Relaxed crystal structures

La2PdO4 (Cmce), no spin, relaxed in r2SCAN:
{"group": "Cmce", "cell": {"a": 12.872, "b": 5.731, "c": 5.729}, "sites": [["La", "8d", 0.3472, 0, 0], ["Pd", "4a", 0, 0, 0], ["O", "8f", 0, 0.2962, 0.2038], ["O", "8e", 0.25, 0.2426, 0.25]]}

La5NdAl6O18 (P321), relaxed in r2SCAN:
{"group": "P321", "cell": {"a": 5.363, "c": 13.08}, "sites": [["Nd", "1a", 0, 0, 0], ["La", "1b", 0, 0, 0.5], ["La", "2d", "1/3", "2/3", 0.6669], ["La", "2d", "1/3", "2/3", 0.1658], ["Al", "2c", 0, 0, 0.2491], ["Al", "2d", "1/3", "2/3", 0.9172], ["Al", "2d", "1/3", "2/3", 0.4164], ["O", "3e", 0.5422, 0, 0], ["O", "3f", 0.4691, 0, 0.5], ["O", "6g", 0.1984, 0.3331, 0.3329], ["O", "6g", 0.7997, 0.668, 0.1653]]}

LaAlO3 (Imma), relaxed in r2SCAN:
{"group": "Imma", "cell": {"a": 5.36, "b": 7.572, "c": 5.374}, "sites": [["La", "4e", 0, 0.25, 0.5007], ["Al", "4a", 0, 0, 0], ["O", "4e", 0, 0.25, 0.0359], ["O", "8g", 0.25, 0.9817, 0.25]]}

La2BeSiO6 (Fm-3m), relaxed in r2SCAN:
{"group": "Fm-3m", "cell": {"a": 7.412}, "sites": [["La", "8c", 0.25, 0.25, 0.25], ["Si", "4a", 0, 0, 0], ["Be", "4b", 0.5, 0.5, 0.5], ["O", "24e", 0.2432, 0, 0]]}
